Relaxed structures: MoS2 on PtSTe

In the stack, the two sheets are strained by up to about 3% to share a cell.

The stack (Mo4Pt3S11Te3), relaxed in r2SCAN+rVV10:
21
Lattice="6.4273 0 0 -3.2137 5.5662 0 0 0 23.4104" pbc="T T F"
S -1.07 1.855 6.977
S 2.141 3.712 6.977
S -1.072 5.565 6.977
Pt 6.427 0 8.206
Pt 3.214 1.856 8.199
Pt 0 3.711 8.205
Te 4.281 0.005 9.681
Te 1.078 1.855 9.677
Te 4.282 3.707 9.682
S 0.305 2.027 13.317
S 3.523 2.024 13.306
S -1.293 4.812 13.31
S 1.92 4.806 13.312
Mo 0.311 0.17 14.856
Mo 3.525 0.17 14.855
Mo -1.298 2.954 14.855
Mo 1.917 2.952 14.855
S 0.31 2.025 16.4
S 3.523 2.025 16.398
S -1.297 4.809 16.399
S 1.917 4.808 16.399
